Relaxed structures: amorphous As40Se50Te10

A learned potential made each cell by melting and quenching, and DFT then relaxed it at 0 K.

A cell of the glass, with its volume free (As40Se50Te10), relaxed in r2SCAN+rVV10:
100
Lattice="14.3305 0 0 0 14.3305 0 0 0 14.3305" pbc="T T T"
Te 5.381 12.026 0.132
Se 9.969 7.404 0.458
As 1.934 11.93 0.471
As 13.504 14.203 0.475
Te 4.503 0.266 0.586
As 13.749 3.151 0.629
Se 11.494 12.934 0.563
Se 12.873 9.513 0.761
As 6.731 6.888 0.899
Se 1.901 9.496 0.995
As 8.388 3.904 1.067
Se 12.011 4.692 1.302
Se 2.766 3.094 1.522
Se 4.691 8.061 1.451
Se 8.591 1.667 1.886
As 2.875 5.529 1.984
As 11.06 8.742 2.174
Se 6.487 4.937 2.296
Se 9.485 10.504 2.372
Se 0.714 12.269 2.54
As 0.09 9.873 2.551
As 10.695 13.47 2.761
As 5.62 9.726 2.979
Se 0.853 6.024 3.24
Se 11.906 1.171 3.407
Se 5.77 1.942 3.62
As 3.365 2.46 3.771
Te 7.019 12.677 3.983
As 9.68 1.891 4.08
Se 3.563 10.293 4.101
As 11.864 11.743 4.125
Se 10.122 4.228 4.213
Se 3.833 4.7 4.621
Se 6.267 8.221 4.82
Se 0.506 2.96 5.17
As 8.451 10.786 5.244
Te 10.049 7.87 5.29
Se 13.51 13.169 5.3
As 8.046 4.915 5.362
As 1.568 5.168 5.431
Te 12.824 7.525 5.865
As 5.789 1.701 6.012
Se 10.373 12.031 5.979
As 4.751 9.571 6.112
As 0.504 11.317 6.066
As 7.423 14.125 6.109
Se 2.85 0.035 6.198
Se 7.607 3.157 6.948
As 1.299 1.731 7.116
Se 9.082 6.349 7.056
Te 3.173 7.613 7.091
Te 5.22 5.793 7.3
Se 10.887 0.976 7.422
Te 12.868 5.322 7.414
As 5.884 12.669 7.36
Se 7.583 10.941 7.57
As 1.542 12.909 7.646
Se 13.354 11.054 7.971
Se 2.758 3.337 8.131
Se 3.03 11.254 8.655
As 10.485 3.254 8.876
As 13.178 0.777 9.026
Se 6.123 14.294 9.139
Se 6.521 6.896 9.231
As 9.878 14.207 9.263
As 11.077 8.644 9.362
As 0.045 9.349 9.353
Se 12.754 3.058 9.808
Se 11.996 6.35 9.813
Se 1.126 0.719 10.338
As 4.704 8.051 10.252
Se 9.214 1.962 10.407
As 1.68 3.018 10.362
Te 5.562 3.184 10.459
As 9.852 5.294 10.522
Se 6.445 10.802 10.532
As 1.391 11.098 10.458
Se 11.915 13.775 10.59
Se 3.18 6.19 10.814
Se 9.178 8.475 10.836
Se 12.594 9.577 10.972
As 8.807 10.913 11.106
As 5.748 13.029 11.195
As 1.484 7.588 11.709
As 7.061 4.655 12.033
Se 2.648 9.682 12.023
As 3.562 2.973 12.116
Se 7.833 13.842 12.131
Se 5.954 8.174 12.333
Se 10.616 4.447 12.612
Se 3.14 0.658 12.742
Se 0.444 4.364 13.129
Se 0.229 12.661 13.22
Se 12.769 1.656 13.335
As 5.368 6.042 13.255
Se 8.815 10.525 13.474
Se 7.131 2.857 13.616
As 11.818 6.198 13.778
As 7.974 12.658 14.235
Te 1.094 6.601 14.316

A cell of the glass, with its volume free (As40Se50Te10), relaxed in r2SCAN+rVV10:
100
Lattice="14.4469 0 0 0 14.4469 0 0 0 14.4469" pbc="T T T"
Se 9.234 2.527 0.014
Te 1.824 8.057 0.268
Se 5.459 6.794 0.682
Te 2.864 11.744 0.787
As 13.483 1.668 0.925
Se 5.668 3.017 1.386
Se 0.324 14.097 1.47
As 2.585 0.56 1.575
Se 6.862 11.349 1.56
Se 10.615 5.619 1.673
As 12.018 7.618 1.682
As 7.965 3.477 1.901
Te 13.779 10.595 2.169
Se 2.126 2.816 2.372
As 6.621 8.019 2.409
As 4.688 11.176 2.443
Se 10.202 8.916 2.738
Se 11.971 1.756 2.837
Se 10.6 12.648 2.783
As 1.222 7.8 2.88
As 5.695 1.309 3.086
Se 2.711 5.915 3.119
Se 13.591 6.569 3.214
Se 4.563 8.922 3.312
Se 8.043 1.571 3.491
As 11.591 10.653 3.743
As 12.351 14.039 3.772
Se 6.746 6.211 4.018
As 4.542 12.753 4.416
As 9.121 6.099 4.52
As 2.608 1.98 4.607
As 0.95 13.07 4.842
Se 4.914 2.538 5.038
As 2.863 5.652 5.531
As 8.123 13.219 5.541
Se 2.795 11.684 5.632
Se 6.241 11.662 5.66
Se 11.37 0.194 5.889
Se 1.542 3.656 5.929
Se 8.778 4.169 5.953
Se 13.816 11.694 6.068
Se 1.044 7.069 6.184
Se 9.292 11.265 6.356
Se 0.638 0.348 6.525
Se 9.7 7.465 6.466
Se 12.363 4.999 6.587
Se 4.39 8.919 6.832
As 13.09 13.652 7.319
Se 7.81 0.219 7.46
Te 6.11 7.05 7.514
As 10.176 5.339 7.561
As 13.111 3.289 8.095
Te 2.262 8.412 8.063
Se 5.624 3.632 8.441
Se 11.064 2.032 8.523
As 4.177 5.577 8.488
As 10.1 12.084 8.471
As 3.939 1.948 8.865
Se 13.227 9.753 9.037
As 7.958 13.09 9.283
Se 9.565 9.979 9.501
Se 3.926 12.379 9.54
As 0.09 11.653 9.849
As 5.703 8.453 10.236
Se 12.891 4.374 10.261
Te 2.291 3.307 10.4
Se 5.501 1.081 10.539
As 3.202 10.319 10.542
Te 0.856 0.98 10.715
As 11.192 2.746 10.848
As 4.555 6.335 10.839
Se 7.781 7.364 10.846
As 11.588 9.74 10.809
Se 9.369 14.396 10.772
Se 9.242 4.166 10.954
Se 12.806 12.93 10.953
Se 2.274 6.843 11.31
As 11.29 7.311 11.375
As 4.549 13.575 11.51
Se 1.212 10.792 11.825
Se 13.534 7.569 12.163
As 7.95 2.671 12.35
Se 7.764 11.449 12.384
Te 4.785 9.595 12.534
As 2.309 14.097 12.514
Se 6.283 4.333 12.794
As 9.069 13.404 13.005
As 7.903 7.964 13.139
Se 10.271 8.316 13.346
As 13.699 13.221 13.269
As 2.643 5.844 13.511
Se 0.713 4.416 13.63
Se 12.061 0.455 13.808
Se 3.114 1.473 13.832
As 6.013 12.271 13.824
Te 11.686 4.49 14.024
Te 12.654 10.915 14.139
Se 7.173 14.429 14.071
As 13.68 6.203 14.169
As 7.479 5.731 14.327

A cell of the glass, with its volume free (As40Se50Te10), relaxed in r2SCAN+rVV10:
100
Lattice="14.3083 0 0 0 14.3083 0 0 0 14.3083" pbc="T T T"
Te 8.848 4.876 0.163
As 13.606 12.69 0.204
As 5.891 0.801 0.311
Se 2.08 10.387 0.326
As 10.937 8.29 0.451
As 7.596 11.269 0.534
Se 1.792 6.857 0.689
Se 12.513 0.478 0.77
Se 5.192 11.588 0.773
Te 0.175 3.518 0.987
Se 7.421 8.921 1.064
As 5.005 9.205 1.051
Se 5.949 3.023 1.344
As 10.767 3.496 1.386
Se 12.496 6.816 1.535
Se 10.646 10.348 1.76
As 0.374 9.808 1.999
As 3.661 2.889 2.069
As 9.11 0.391 2.196
Se 14.213 12.144 2.48
As 10.952 5.525 2.841
Se 9.259 2.659 3.09
Se 3.851 0.787 3.32
Se 7.216 13.792 3.394
Se 0.622 5.772 3.573
Se 4.081 4.668 3.654
Se 2.04 9.283 3.717
Se 0.519 1.478 3.927
Se 5.404 8.193 4.311
As 5.953 1.328 4.378
Se 9.659 8.219 4.462
Te 6.513 10.485 4.482
Se 4.447 11.962 4.562
Te 12.744 5.099 4.766
As 10.996 13.733 4.948
As 2.062 4.396 4.959
As 11.535 9.718 5.007
Se 7.63 5.434 5.36
As 13.076 1.859 5.659
As 2.083 1.395 5.761
As 1.02 9.965 5.793
Te 9.851 11.568 5.878
As 9.814 6.263 6.003
Te 9.306 1.103 6.182
Se 1.769 13.372 6.179
As 6.154 7.087 6.327
Se 12.757 13.877 6.532
Se 5.472 0.516 6.613
Se 2.753 6.089 6.552
As 14.25 7.826 6.63
As 4.101 12.769 6.822
Se 3.122 9.767 7.033
As 7.84 8.789 7.098
Se 12.243 9.106 7.202
Se 0.385 2.42 7.323
Te 10.922 3.326 7.613
Se 5.536 3.901 7.62
Te 6.71 11.893 8.108
Se 9.232 7.113 8.163
As 9.465 14.207 8.532
Se 3.63 3.01 8.629
As 2.257 5.01 8.667
Se 0.553 7.904 8.945
Se 6.406 9.471 8.953
As 6.029 5.717 9.148
Te 12.221 5.369 9.25
As 2.239 9.604 9.231
Se 0.852 11.659 9.272
Se 7.762 1.36 9.43
As 11.246 1.289 9.669
Se 9.999 10.333 9.844
As 11.785 11.951 9.777
Se 3.835 6.332 9.939
As 8.946 4.272 10.239
As 5.711 13.263 10.231
Se 2.374 0.395 10.451
Se 13.612 10.737 10.819
As 13.69 3.958 10.874
Se 6.715 4.441 11.123
As 9.398 2.019 11.174
Se 4.294 11.557 11.21
Se 7.713 12.895 11.547
Se 11.403 13.552 11.476
Se 8.363 7.633 11.594
As 2.219 12.704 11.773
Se 14.234 5.981 12.057
As 9.488 9.724 12.101
Te 10.157 5.857 12.154
Se 5.505 1.372 12.302
As 3.071 1.629 12.431
As 7.223 10.744 12.419
Se 12.005 3.106 12.462
Se 4.663 8.314 13.113
As 2.271 8.423 13.196
As 13.806 1.735 13.482
As 1.553 4.963 13.533
Se 12.725 9.356 13.499
Se 2.602 14.117 13.889
As 11.491 11.414 14.015
Se 8.28 0.691 14.267

A cell of the glass, with its volume free (As40Se50Te10), relaxed in r2SCAN+rVV10:
100
Lattice="14.3771 0 0 0 14.3771 0 0 0 14.3771" pbc="T T T"
Se 3.261 7.129 0.044
Te 4.141 2.039 0.173
Se 12.479 7.815 0.323
Se 11.163 14.242 0.336
Se 6.466 5.56 0.76
Te 2.627 14.166 0.769
Se 9.455 3.33 0.905
As 7.158 13.691 1
As 7.065 3.259 1.082
As 10.576 12.107 1.229
Se 2.448 3.606 1.508
As 13.091 0.586 1.569
Se 5.816 11.835 1.648
As 9.802 5.508 1.838
Te 14.263 12.56 1.953
Se 11.998 4.743 2.426
Te 11.571 9.03 2.398
As 1.874 9.451 2.374
Se 4.244 9.072 2.575
As 3.895 12.833 2.688
As 1.416 1.884 2.812
Te 0.991 6.966 2.779
As 5.222 5.395 2.908
As 5.007 0.516 3.46
Se 6.622 3.526 3.486
As 9.586 12.679 3.514
Se 11.335 14.36 3.989
Se 0.277 3.765 4.139
Te 13.205 7.819 4.347
Se 6.413 6.894 4.404
As 13.717 11.509 4.351
Se 2.946 1.17 4.576
As 12.031 5.39 4.737
Se 10.435 10.934 4.825
As 4.556 8.382 4.899
Se 9.879 6.427 4.961
Se 10.173 2.906 5.307
Se 6.177 13.866 5.309
Se 3.45 4.98 5.609
As 12.411 13.079 5.738
Te 6.368 10.078 5.783
As 4.646 12.056 5.773
Se 1.263 11.662 5.864
Se 14.143 0.434 6.094
As 1.502 3.734 6.194
As 1.074 9.289 6.247
As 9.373 0.871 6.387
As 8.921 4.661 6.376
As 5.161 3.608 6.723
Te 0.154 5.783 7.317
Se 13.322 9.139 7.497
As 12.907 1.858 7.598
Se 3.88 1.738 7.678
Se 9.526 8.795 7.946
Se 2.767 9.231 7.905
Te 7.604 1.766 8.084
Se 3.973 12.357 8.084
Se 11.01 0.437 8.159
Se 10.263 5.147 8.339
Se 7.868 12.119 8.268
Se 5.558 4.943 8.693
Te 2.188 6.822 8.8
As 8.621 6.782 8.975
As 7.766 9.905 9.214
Se 12.461 11.984 9.196
As 5.896 13.014 9.423
As 14.058 10.196 9.505
As 1.183 14.209 9.579
Se 13.967 1.672 9.771
As 4.697 1.847 9.948
As 9.353 2.215 10.049
As 3.725 4.12 10.023
As 12.374 9.005 10.909
Se 4.49 8.253 11.017
Se 2.925 0.62 11.071
As 13.321 5.17 11.103
Se 9.264 0.065 11.161
Se 9.558 6.625 11.237
As 3.426 10.426 11.185
Se 9.082 10.38 11.194
Se 5.649 11.408 11.245
As 12.672 12.776 11.45
Se 0.722 12.822 11.526
Se 7.709 3.125 11.672
Se 13.938 7.404 11.887
Se 4.65 4.924 12.095
As 2.956 6.632 12.086
As 8.082 8.382 12.099
Se 0.9 4.207 12.21
Se 12.528 10.671 12.701
Se 11.899 4.111 12.764
As 8.249 1.223 13.014
Se 6.099 0.025 13.288
Se 3.377 10.726 13.605
Se 14.121 1.258 13.769
As 13.921 3.619 14.131
As 10.47 6.659 14.053
Se 8.606 12.142 14.222
As 1.779 9.043 14.271
Se 8.872 8.462 14.373

A cell of the glass, with its volume free (As40Se50Te10), relaxed in r2SCAN+rVV10:
100
Lattice="14.3955 0 0 0 14.3955 0 0 0 14.3955" pbc="T T T"
Se 4.827 10.733 0.429
As 6.086 0.354 0.456
As 5.523 5.409 0.473
As 13.606 11.045 0.478
As 6.258 8.856 0.677
Se 11.058 3.856 0.908
Se 0.212 5.016 0.867
As 9.681 8.57 1.195
As 10.44 12.259 1.17
Se 6.881 2.485 1.289
As 13.168 8.698 1.335
Se 13.124 0.518 1.398
As 2.296 4.447 1.935
Se 8.965 6.382 2.114
Se 2.335 8.06 2.186
Se 1.903 2.099 2.356
As 12.987 3.863 2.356
Se 4.846 14.111 2.436
Se 11.278 9.486 2.736
Se 13.856 11.701 2.801
Te 8.336 11.984 2.765
As 12.051 13.334 2.842
As 4.6 7.622 2.93
Se 9.522 2.141 3.101
As 4.163 1.901 3.205
Se 12.239 5.817 3.561
As 2.41 10.063 3.601
As 7.596 7.243 3.881
Se 4.748 9.645 4.223
As 0.101 6.288 4.257
Se 6.675 5.068 4.447
Te 7.597 1.123 4.568
Se 2.092 13.702 4.605
Te 11.432 1.844 4.739
As 4.37 5.706 4.652
As 13.756 8.582 4.956
Te 9.136 12.97 5.211
As 3.757 0.823 5.387
Se 9.452 7.5 5.398
Se 1.585 9.21 5.682
Se 10.802 10.887 5.957
As 2.33 2.777 6.132
As 10.15 3.642 6.153
Se 13.546 12.59 6.184
Se 0.227 1.729 6.455
Se 0.066 5.649 6.602
Se 4.405 7.144 6.589
Se 8.158 2.371 6.733
As 1.094 13.851 6.774
Se 4.096 11.612 6.907
Se 13.018 7.512 7.005
Se 7.353 10.208 7.134
As 8.153 7.919 7.373
As 5.398 5.48 8
Se 11.552 3.234 8.108
As 5.166 9.808 8.098
Se 10.766 14.011 8.056
As 10.835 11.544 8.236
Se 6.084 14.172 8.292
As 2.99 2.352 8.506
As 13.256 12.264 8.542
Se 5.398 2.026 8.617
Se 10.135 8.308 8.731
Se 0.516 10.462 8.666
As 4.076 12.932 8.94
Se 8.439 4.892 9.005
Se 3.469 4.58 9.235
As 0.067 4.207 9.536
Se 5.733 7.038 9.86
As 10.247 3.705 10.078
Se 13.04 6.004 10.19
Se 5.021 11.101 10.187
Se 8.787 1.789 10.314
As 10.268 14.316 10.436
As 8.644 9.037 10.496
Te 13.677 1.774 10.551
Te 8.22 12.689 10.735
As 7.362 5.672 11.042
As 1.049 10.464 10.981
Se 0.424 12.769 11.394
As 1.337 4.643 11.639
Se 13.458 9.354 11.887
Te 9.981 10.831 11.896
Te 5.531 2.461 11.987
Se 8.936 7.229 12.04
Se 1.277 2.28 12.145
As 13.593 5.604 12.548
Se 3.871 13.354 12.717
Te 11.932 2.827 13.065
Se 0.286 7.791 13.152
Se 5.312 7.338 13.438
As 1.565 13.157 13.49
As 12.05 0.244 13.63
Te 7.162 10.853 13.599
As 4.036 1.175 13.734
As 7.067 3.782 13.657
Se 3.457 4.391 14.204
Se 11.496 7.793 14.211
Se 1.587 10.893 14.37
Se 9.813 14.289 14.377

A cell of the glass, with its volume free (As40Se50Te10), relaxed in r2SCAN+rVV10:
100
Lattice="14.2798 0 0 0 14.2798 0 0 0 14.2798" pbc="T T T"
Te 1.678 3.65 0.33
As 4.343 8.182 0.373
Se 0.534 14.066 0.355
As 5.791 12.147 0.491
Se 2.022 10.865 0.597
Se 14.104 5.299 0.751
Se 5.191 5.966 0.897
Te 6.729 2.829 1.124
As 10.479 3.025 1.376
Te 7.458 8.773 1.413
Se 10.882 10.059 1.366
As 8.522 0.084 1.639
Se 13.776 8.615 1.877
As 4.933 1.121 2.059
As 1.056 6.819 2.22
Se 12.606 2.263 2.334
Se 10.298 5.147 2.495
Se 10.345 13.053 2.648
As 0.889 0.377 2.66
Se 3.737 8.512 2.682
Se 2.757 13.155 3.148
Te 6.543 13.637 3.243
As 4.996 6.467 3.256
Se 3.464 4.582 3.415
Te 7.646 10.168 3.757
Se 13.648 13.119 3.768
As 11.642 0.105 4.188
As 8.66 4.716 4.247
Se 8.783 2.311 4.33
Se 14.158 6.507 4.333
As 0.525 4.178 4.457
As 8.961 8.133 4.756
Se 1.245 10.343 4.814
Se 11.577 10.588 4.897
As 2.089 12.541 5.385
As 6.649 1.836 5.504
Se 2.557 1.975 5.596
As 2.65 4.412 5.715
As 10.824 12.625 5.895
Se 10.243 5.224 6.018
Se 4.289 11.784 6.109
Se 13.308 3.355 6.171
Se 7.233 7.313 6.234
Se 3.387 7.933 6.222
As 10.419 9.166 6.515
Se 6.022 3.93 6.563
As 1.66 9.43 6.987
Se 8.069 0.696 7.112
Se 13.952 8.028 7.122
As 4.68 13.946 7.078
As 0.697 1.871 7.174
Se 8.727 10.633 7.374
Se 12.645 12.456 7.475
As 8.819 6.163 7.718
As 7.701 3.987 8.301
As 4.528 7.503 8.299
As 6.749 13.39 8.385
Se 1.506 3.512 8.71
As 12.036 0.062 8.83
Te 2.773 13.915 8.904
Se 5.14 9.74 9.047
As 3.483 2.138 9.391
Te 13.417 9.216 9.359
As 9.958 11.117 9.434
As 12.246 5.63 9.451
Se 2.525 7.188 9.679
Se 9.904 13.522 9.736
Se 10.407 4.218 9.753
As 11.219 7.935 9.868
Se 6.225 4.94 9.993
As 7.218 8.915 9.963
Se 5.812 0.2 10.349
Se 13.591 14.006 10.602
Se 7.994 11.006 10.862
Se 1.773 10.489 11.142
Te 13.515 2.331 11.15
As 8.024 6.067 11.235
Se 13.489 5.346 11.415
As 3.319 8.627 11.441
Te 7.785 1.462 11.459
Se 2.958 1.924 11.715
As 10.96 2.286 12.052
Se 6.534 7.855 12.053
Se 11.688 10.548 12.111
Te 2.828 4.543 12.246
As 12.04 8.1 12.214
Se 5.071 11.248 12.587
As 6.205 3.151 12.736
As 2.753 11.963 12.801
Se 8.072 4.639 13.16
Se 2.346 7.334 13.312
Se 10.055 7.359 13.427
Se 11.451 4.082 13.637
Se 11.288 0.463 13.651
As 9.288 9.645 13.919
As 0.144 9.55 14.049
Se 8.067 12.742 14.12
As 13.339 1.684 14.269
As 12.514 11.256 14.27
Se 4.564 14.184 14.278
